Relaxed structures from a DFT study of In on Hf's site in HfO2 (P21/c)

They can include metastable forms and reference structures, such as a clean host or a free molecule. Learned potentials proposed many of the starting structures, and made any amorphous part.

A periodic cell (Hf47InO96, net moment 1 μB), relaxed in HSE06:
144
Lattice="-4.2489 10.3633 -5.2169 4.2489 10.3633 5.2169 11.0918 -5.1816 -5.2374" pbc="T T T"
In 7.728 5.317 -8.977
O 6.218 6.539 -7.919
O 6.621 3.803 -7.72
O 6.636 9.066 -7.743
O 8.482 0.875 -7.051
O 8.478 11.252 -7.056
O 3.376 6.063 -7.041
Hf 5.095 4.967 -6.763
Hf 5.056 10.165 -6.766
O 8.505 6.058 -6.736
Hf 7.307 2.368 -6.326
Hf 2.188 7.557 -6.314
Hf 7.23 7.636 -6.325
O 9.007 -1.703 -6.035
O 9.036 3.449 -6.025
O 3.907 3.468 -6.033
O 3.908 8.646 -6.026
O -1.22 8.664 -5.997
O 8.997 8.68 -6.033
O 10.792 -3.886 -5.414
O 5.737 1.252 -5.352
O 10.855 1.259 -5.35
O 10.853 11.61 -5.357
O 0.624 6.44 -5.337
O 10.891 6.436 -5.343
O 5.73 6.451 -5.326
O 0.622 11.622 -5.332
O 5.728 11.616 -5.344
O 6.214 3.921 -5.121
O 1.103 9.109 -5.108
O 6.217 9.098 -5.116
O 8.124 6.797 -4.557
O 8.044 1.711 -4.43
O 2.926 6.901 -4.419
O -2.207 12.132 -4.376
O 2.937 12.084 -4.43
O 8.048 12.063 -4.442
Hf 9.78 -2.388 -4.161
Hf 9.8 7.998 -4.171
Hf 9.757 13.167 -4.156
Hf 4.644 2.801 -4.15
Hf 9.756 2.8 -4.147
Hf -0.469 8 -4.124
Hf 4.631 7.983 -4.132
Hf -0.487 13.158 -4.129
Hf 4.65 13.177 -4.144
Hf 6.864 0.211 -3.712
Hf 11.984 0.227 -3.72
Hf 1.753 5.39 -3.701
Hf 6.851 5.369 -3.715
Hf 11.996 5.405 -3.709
Hf 1.76 10.585 -3.704
Hf 6.869 10.58 -3.706
Hf 11.992 10.585 -3.718
Hf 6.875 15.763 -3.71
O 8.577 -0.878 -3.426
O 3.476 4.305 -3.418
O 8.57 4.29 -3.418
O 8.555 9.424 -3.415
O 3.479 9.503 -3.424
O 3.47 14.667 -3.412
O 8.586 14.676 -3.426
O -1.582 9.505 -3.325
O 10.411 11.672 -2.752
O 5.298 1.338 -2.732
O 10.409 1.342 -2.738
O 0.194 6.515 -2.724
O 5.305 6.51 -2.732
O 10.414 6.523 -2.75
O 0.193 11.691 -2.71
O 5.31 11.7 -2.736
O 5.308 16.88 -2.733
O 5.783 -1.333 -2.504
O 0.672 3.844 -2.496
O 5.791 3.854 -2.511
O 10.89 3.856 -2.518
O 0.723 9.017 -2.487
O 5.78 9.026 -2.509
O 10.899 9.028 -2.524
O 0.668 14.211 -2.496
O 5.786 14.213 -2.509
O 7.643 6.105 -1.885
O 2.5 0.872 -1.808
O 7.605 0.882 -1.824
O 2.506 6.041 -1.813
O 12.718 6.057 -1.834
O 2.51 11.24 -1.816
O 7.624 11.238 -1.837
O 2.508 16.426 -1.818
Hf 4.214 -0.214 -1.525
Hf -0.894 4.965 -1.524
Hf 4.216 4.956 -1.525
Hf 9.333 4.972 -1.549
Hf -0.808 10.101 -1.482
Hf 9.333 10.139 -1.544
Hf 4.222 10.15 -1.532
Hf -0.902 15.338 -1.534
Hf 4.22 15.335 -1.532
Hf 1.316 2.365 -1.072
Hf 6.43 2.384 -1.09
Hf 11.545 2.379 -1.106
Hf 1.346 7.538 -1.087
Hf 6.438 7.558 -1.098
Hf 11.554 7.56 -1.102
Hf 1.342 12.744 -1.093
Hf 6.443 12.74 -1.102
Hf 1.319 17.928 -1.092
O 3.044 3.455 -0.804
O 8.142 3.487 -0.809
O 13.24 3.474 -0.821
O 3.057 8.639 -0.814
O 8.142 8.66 -0.797
O 3.05 13.833 -0.805
O 4.876 6.437 -0.124
O 9.986 6.439 -0.132
O 4.879 11.622 -0.129
O 0.233 3.938 0.11
O 5.352 3.925 0.103
O 10.461 3.925 0.097
O 0.258 9.097 0.118
O 5.36 9.108 0.101
O 10.459 9.104 0.094
O 0.241 14.283 0.111
O 5.362 14.288 0.104
O 0.198 19.434 0.058
O 2.079 6.903 0.795
O 7.194 6.877 0.772
O 12.298 6.902 0.784
O 2.084 12.087 0.8
O 7.19 12.072 0.781
O 2.065 17.278 0.803
Hf 3.795 7.992 1.079
Hf 8.895 7.987 1.073
Hf 3.796 13.17 1.083
Hf 6.003 5.392 1.517
Hf 6.007 10.577 1.516
O 2.615 4.333 1.799
O 2.611 9.491 1.797
O 7.717 9.477 1.814
O 2.615 14.676 1.802
O 4.444 6.52 2.488
O 4.448 11.692 2.474
O 4.924 9.029 2.702
Hf 3.349 10.151 3.687

A periodic cell (Hf47InO96, charge +1, net moment 2 μB), relaxed in HSE06:
144
Lattice="-4.2489 10.3633 -5.2169 4.2489 10.3633 5.2169 11.0918 -5.1816 -5.2374" pbc="T T T"
Hf 7.742 5.402 -8.929
O 6.167 6.515 -7.948
O 6.638 3.84 -7.709
O 6.651 9.032 -7.724
O 3.373 6.053 -7.064
O 8.472 0.859 -7.029
O 8.478 6.062 -7.04
O 8.514 11.323 -7.049
Hf 5.089 4.977 -6.759
Hf 5.055 10.116 -6.761
Hf 7.299 2.371 -6.304
Hf 2.185 7.547 -6.313
Hf 7.298 7.561 -6.314
O 9.043 -1.76 -6.063
O 3.914 3.472 -6.04
O 9.005 3.46 -6.036
O 3.889 8.645 -6.013
O -1.219 8.656 -6.014
O 9 8.678 -6.022
O 10.834 6.454 -5.352
O 10.912 -3.867 -5.3
O 5.731 1.247 -5.336
O 10.849 1.27 -5.342
O 0.62 6.443 -5.328
O 5.734 6.433 -5.346
O 0.627 11.625 -5.331
O 5.702 11.594 -5.34
O 10.828 11.639 -5.348
O 6.214 3.924 -5.11
O 1.101 9.105 -5.106
O 6.207 9.102 -5.113
O 8.04 12.09 -4.463
O 8.037 1.714 -4.422
O 2.948 6.878 -4.449
O 8.042 6.91 -4.427
O -2.143 12.077 -4.414
O 2.942 12.064 -4.421
Hf 9.775 -2.383 -4.152
Hf 9.74 2.806 -4.153
Hf 4.653 2.809 -4.138
Hf -0.465 7.99 -4.131
Hf 4.648 7.983 -4.136
Hf 9.752 8.007 -4.148
Hf 9.797 13.137 -4.1
Hf -0.45 13.174 -4.123
Hf 4.642 13.165 -4.133
Hf 11.909 5.429 -3.756
Hf 6.86 0.206 -3.704
Hf 11.994 0.217 -3.713
Hf 1.759 5.408 -3.693
Hf 6.87 5.398 -3.711
Hf 1.754 10.573 -3.687
Hf 6.881 10.579 -3.704
Hf 11.997 10.572 -3.705
Hf 6.873 15.757 -3.719
O 8.604 14.669 -3.495
O 8.578 -0.887 -3.429
O 3.466 4.303 -3.401
O 8.584 4.316 -3.429
O 3.445 9.44 -3.352
O -1.64 9.488 -3.403
O 8.589 9.499 -3.415
O 3.483 14.667 -3.411
O 5.3 1.336 -2.727
O 10.401 1.312 -2.734
O 0.187 6.52 -2.709
O 5.314 6.522 -2.732
O 10.394 6.523 -2.743
O 0.2 11.693 -2.715
O 5.305 11.694 -2.729
O 10.421 11.694 -2.727
O 5.305 16.875 -2.73
O 5.78 -1.337 -2.504
O 5.785 3.85 -2.502
O 10.88 3.825 -2.531
O 0.684 3.88 -2.488
O 0.668 9.027 -2.49
O 5.788 9.038 -2.504
O 10.902 9.024 -2.511
O 0.675 14.209 -2.492
O 5.792 14.211 -2.514
O 12.668 5.948 -1.859
O 2.506 0.876 -1.816
O 7.608 0.865 -1.821
O 7.615 6.046 -1.816
O 2.542 6.132 -1.832
O 7.624 11.243 -1.826
O 2.519 11.257 -1.813
O 2.51 16.424 -1.803
Hf 4.218 -0.213 -1.524
Hf -0.896 4.963 -1.519
Hf 4.228 4.973 -1.537
Hf 9.324 4.965 -1.54
Hf -0.908 10.148 -1.53
Hf 9.339 10.14 -1.526
Hf 4.242 10.184 -1.524
Hf -0.886 15.327 -1.515
Hf 4.227 15.336 -1.523
Hf 11.426 2.323 -1.12
Hf 1.357 2.399 -1.082
Hf 6.438 2.37 -1.093
Hf 1.289 7.549 -1.072
Hf 11.567 7.534 -1.107
Hf 6.459 7.564 -1.106
Hf 1.336 12.745 -1.085
Hf 6.452 12.749 -1.097
Hf 1.32 17.934 -1.076
O 13.261 3.409 -0.943
O 3.046 3.502 -0.782
O 8.165 3.453 -0.809
O 8.164 8.643 -0.811
O 3.047 13.832 -0.807
O 2.964 8.757 -0.679
O 9.989 6.423 -0.124
O 4.876 6.451 -0.125
O 4.882 11.63 -0.123
O 5.367 3.933 0.11
O 10.483 3.903 0.084
O 0.241 3.951 0.118
O 0.2 9.116 0.105
O 5.362 9.098 0.087
O 10.475 9.089 0.097
O 0.236 14.304 0.111
O 5.36 14.297 0.106
O 0.228 19.441 0.163
O 2.1 6.861 0.779
O 7.181 6.9 0.791
O 12.31 6.886 0.763
O 2.048 12.106 0.816
O 7.192 12.081 0.783
O 2.063 17.263 0.804
Hf 3.865 7.909 1.078
Hf 8.902 7.984 1.081
Hf 3.791 13.186 1.079
Hf 6.033 5.385 1.528
O 2.597 9.489 1.494
Hf 6.017 10.585 1.51
O 2.6 4.3 1.84
O 7.719 9.484 1.803
O 2.619 14.684 1.807
O 4.458 6.486 2.506
O 4.489 11.758 2.468
O 4.875 9.009 2.683
In 3.445 10.291 3.697

A periodic cell (Hf47InO96, net moment 1 μB), relaxed in HSE06:
144
Lattice="-4.2489 10.3633 -5.2169 4.2489 10.3633 5.2169 11.0918 -5.1816 -5.2374" pbc="T T T"
Hf 7.741 5.396 -8.929
O 6.166 6.518 -7.944
O 6.642 3.855 -7.716
O 6.646 9.027 -7.73
O 3.373 6.071 -7.056
O 8.475 0.872 -7.044
O 8.479 6.057 -7.039
O 8.475 11.214 -7.04
Hf 5.083 4.97 -6.758
Hf 5.087 10.155 -6.759
Hf 7.294 2.378 -6.325
Hf 2.195 7.56 -6.315
Hf 7.295 7.556 -6.321
O 9.025 -1.731 -6.046
O 3.9 3.476 -6.023
O 9.006 3.46 -6.042
O -1.208 8.646 -6.026
O 9.012 8.644 -6.037
O 3.897 8.67 -6.014
O 10.849 1.265 -5.352
O 10.832 6.45 -5.36
O 10.857 11.61 -5.352
O 10.892 -3.887 -5.3
O 5.728 1.26 -5.346
O 0.631 6.443 -5.336
O 5.73 6.439 -5.343
O 0.629 11.622 -5.339
O 5.738 11.622 -5.345
O 6.211 3.925 -5.113
O 1.104 9.109 -5.11
O 6.214 9.11 -5.119
O 8.04 1.715 -4.437
O 2.948 6.888 -4.445
O 8.033 6.909 -4.428
O -2.15 12.074 -4.421
O 2.948 12.061 -4.433
O 8.046 12.092 -4.438
Hf 9.771 -2.381 -4.15
Hf 9.744 8.009 -4.155
Hf 4.66 13.164 -4.152
Hf 9.774 13.183 -4.17
Hf 4.647 2.807 -4.14
Hf 9.748 2.804 -4.149
Hf -0.464 7.988 -4.14
Hf 4.652 7.989 -4.144
Hf -0.454 13.169 -4.136
Hf 11.898 5.447 -3.76
Hf 6.87 0.213 -3.71
Hf 11.992 0.21 -3.708
Hf 1.757 5.408 -3.698
Hf 6.868 5.397 -3.71
Hf 1.757 10.575 -3.693
Hf 6.874 10.591 -3.717
Hf 11.984 10.583 -3.718
Hf 6.876 15.761 -3.717
O 8.582 -0.878 -3.424
O 3.466 4.309 -3.405
O 8.58 4.308 -3.426
O 3.447 9.443 -3.357
O -1.628 9.491 -3.408
O 8.584 9.507 -3.429
O 3.485 14.665 -3.418
O 8.59 14.676 -3.434
O 10.367 6.53 -2.755
O 5.304 1.334 -2.733
O 10.422 1.337 -2.746
O 0.191 6.519 -2.718
O 5.311 6.522 -2.733
O 0.2 11.692 -2.724
O 5.299 11.694 -2.731
O 10.418 11.703 -2.746
O 5.307 16.881 -2.738
O 5.782 -1.332 -2.509
O 5.78 3.848 -2.506
O 0.679 3.875 -2.49
O 10.897 3.857 -2.532
O 0.676 9.024 -2.492
O 5.786 9.038 -2.51
O 10.896 9.032 -2.518
O 0.681 14.206 -2.504
O 5.792 14.21 -2.51
O 12.672 6.042 -1.917
O 2.504 0.871 -1.816
O 7.62 0.88 -1.83
O 7.612 6.044 -1.818
O 2.535 6.123 -1.827
O 7.614 11.243 -1.824
O 2.52 11.257 -1.823
O 2.513 16.425 -1.815
Hf 4.215 -0.216 -1.532
Hf -0.902 4.963 -1.524
Hf 4.221 4.968 -1.536
Hf 9.331 4.963 -1.538
Hf -0.906 10.142 -1.533
Hf 4.239 10.179 -1.527
Hf 9.337 10.157 -1.541
Hf -0.894 15.321 -1.522
Hf 4.226 15.336 -1.53
Hf 1.333 2.381 -1.085
Hf 6.44 2.371 -1.098
Hf 11.577 2.389 -1.113
Hf 1.29 7.549 -1.071
Hf 11.559 7.547 -1.118
Hf 6.459 7.564 -1.109
Hf 1.335 12.747 -1.095
Hf 6.446 12.747 -1.092
Hf 1.31 17.936 -1.081
O 13.297 3.415 -0.866
O 3.042 3.485 -0.8
O 8.154 3.464 -0.812
O 8.164 8.646 -0.823
O 3.047 13.836 -0.812
O 2.967 8.75 -0.685
O 4.873 6.45 -0.126
O 9.987 6.438 -0.134
O 4.876 11.626 -0.121
O 0.237 3.938 0.115
O 5.362 3.932 0.102
O 10.468 3.925 0.09
O 0.2 9.112 0.101
O 5.36 9.097 0.084
O 10.467 9.108 0.095
O 0.235 14.288 0.108
O 5.353 14.295 0.11
O 0.298 19.433 0.172
O 2.092 6.868 0.791
O 7.182 6.901 0.784
O 12.31 6.883 0.754
O 2.054 12.1 0.784
O 7.183 12.08 0.791
O 2.083 17.251 0.793
Hf 3.86 7.912 1.083
Hf 8.902 7.991 1.072
Hf 3.783 13.179 1.084
Hf 6.034 5.382 1.525
O 2.585 9.491 1.492
Hf 5.995 10.58 1.521
O 2.612 4.295 1.814
O 7.714 9.485 1.799
O 2.608 14.673 1.809
O 4.454 6.482 2.501
O 4.469 11.744 2.479
O 4.872 9.008 2.677
In 3.363 10.231 3.735

A periodic cell (Hf47InO96, charge -1), relaxed in HSE06:
144
Lattice="-4.2489 10.3633 -5.2169 4.2489 10.3633 5.2169 11.0918 -5.1816 -5.2374" pbc="T T T"
In 7.759 5.352 -8.92
O 6.126 6.529 -7.922
O 6.609 3.793 -7.713
O 6.666 9.031 -7.733
O 8.481 0.87 -7.045
O 3.354 6.04 -7.029
O 8.507 6.061 -6.961
O 8.48 11.237 -7.041
Hf 5.097 4.971 -6.764
Hf 5.089 10.137 -6.759
Hf 7.302 2.37 -6.321
Hf 7.31 7.54 -6.326
Hf 2.194 7.551 -6.311
O 9.007 -1.707 -6.035
O 9.023 3.448 -6.031
O 3.911 3.459 -6.03
O -1.199 8.635 -6.029
O 3.912 8.634 -6.032
O 9.023 8.653 -6.031
O 10.795 -3.876 -5.417
O 10.852 1.261 -5.35
O 10.85 11.614 -5.351
O 5.739 1.254 -5.344
O 0.637 6.423 -5.341
O 5.736 6.434 -5.328
O 10.863 6.444 -5.34
O 0.627 11.613 -5.337
O 5.734 11.619 -5.346
O 6.222 3.925 -5.111
O 1.113 9.102 -5.113
O 6.215 9.111 -5.118
O 8.047 1.715 -4.42
O 2.934 6.904 -4.417
O 8.033 6.924 -4.401
O -2.184 12.133 -4.438
O 2.934 12.082 -4.422
O 8.044 12.081 -4.432
Hf 9.764 2.804 -4.15
Hf 9.766 13.176 -4.151
Hf 9.788 -2.403 -4.148
Hf 4.657 2.807 -4.145
Hf -0.454 7.985 -4.131
Hf 4.657 7.986 -4.143
Hf 9.764 7.987 -4.149
Hf -0.484 13.158 -4.142
Hf 4.65 13.166 -4.145
Hf 6.881 0.207 -3.702
Hf 11.986 0.215 -3.715
Hf 1.761 5.392 -3.698
Hf 6.872 5.399 -3.706
Hf 11.985 5.4 -3.713
Hf 1.755 10.573 -3.695
Hf 6.874 10.578 -3.711
Hf 11.987 10.578 -3.717
Hf 6.872 15.76 -3.706
O 8.595 -0.881 -3.423
O 3.483 4.313 -3.423
O 8.591 4.315 -3.429
O -1.553 9.468 -3.387
O 3.486 9.499 -3.424
O 8.591 9.496 -3.425
O 3.476 14.674 -3.424
O 8.576 14.671 -3.428
O 5.31 1.332 -2.731
O 10.418 1.331 -2.739
O 0.196 6.512 -2.722
O 5.306 6.518 -2.725
O 10.41 6.512 -2.737
O 0.203 11.701 -2.719
O 5.31 11.696 -2.736
O 10.415 11.673 -2.746
O 5.3 16.878 -2.734
O 5.787 -1.34 -2.505
O 0.671 3.847 -2.501
O 5.788 3.844 -2.505
O 10.896 3.844 -2.514
O 0.722 9.024 -2.487
O 5.791 9.026 -2.506
O 10.898 9.02 -2.513
O 0.674 14.214 -2.493
O 5.782 14.207 -2.507
O 2.506 0.865 -1.82
O 7.615 0.861 -1.812
O 7.609 6.04 -1.807
O 2.506 6.051 -1.81
O 12.717 6.052 -1.83
O 2.512 11.238 -1.811
O 7.615 11.23 -1.817
O 2.501 16.412 -1.811
Hf 4.218 -0.22 -1.529
Hf -0.895 4.96 -1.52
Hf 4.224 4.962 -1.527
Hf 9.333 4.965 -1.538
Hf -0.894 10.144 -1.519
Hf 4.224 10.147 -1.534
Hf 9.336 10.147 -1.541
Hf -0.894 15.329 -1.522
Hf 4.218 15.328 -1.533
Hf 1.324 2.362 -1.081
Hf 6.438 2.37 -1.093
Hf 11.553 2.374 -1.102
Hf 1.332 7.556 -1.088
Hf 6.439 7.554 -1.093
Hf 11.556 7.557 -1.098
Hf 1.327 12.739 -1.088
Hf 6.447 12.741 -1.097
Hf 1.32 17.93 -1.084
O 3.052 3.465 -0.821
O 8.16 3.453 -0.82
O 13.251 3.472 -0.822
O 3.055 8.641 -0.808
O 8.159 8.636 -0.818
O 3.048 13.824 -0.808
O 4.872 6.436 -0.115
O 9.982 6.437 -0.127
O 4.881 11.618 -0.129
O 0.238 3.939 0.109
O 5.359 3.923 0.105
O 10.461 3.926 0.099
O 0.241 9.106 0.117
O 5.36 9.105 0.102
O 10.463 9.107 0.1
O 0.247 14.287 0.115
O 5.359 14.282 0.107
O 0.211 19.449 0.074
O 2.071 6.907 0.804
O 7.18 6.902 0.797
O 12.287 6.906 0.791
O 2.078 12.08 0.799
O 7.188 12.083 0.792
O 2.071 17.26 0.796
Hf 3.789 7.992 1.084
Hf 8.9 7.985 1.074
Hf 3.792 13.168 1.082
Hf 6.002 5.393 1.521
Hf 6.011 10.578 1.512
O 2.624 4.331 1.801
O 2.611 9.494 1.801
O 7.731 9.491 1.794
O 2.612 14.668 1.806
O 4.442 6.523 2.496
O 4.449 11.691 2.47
O 4.926 9.032 2.705
Hf 3.356 10.156 3.697
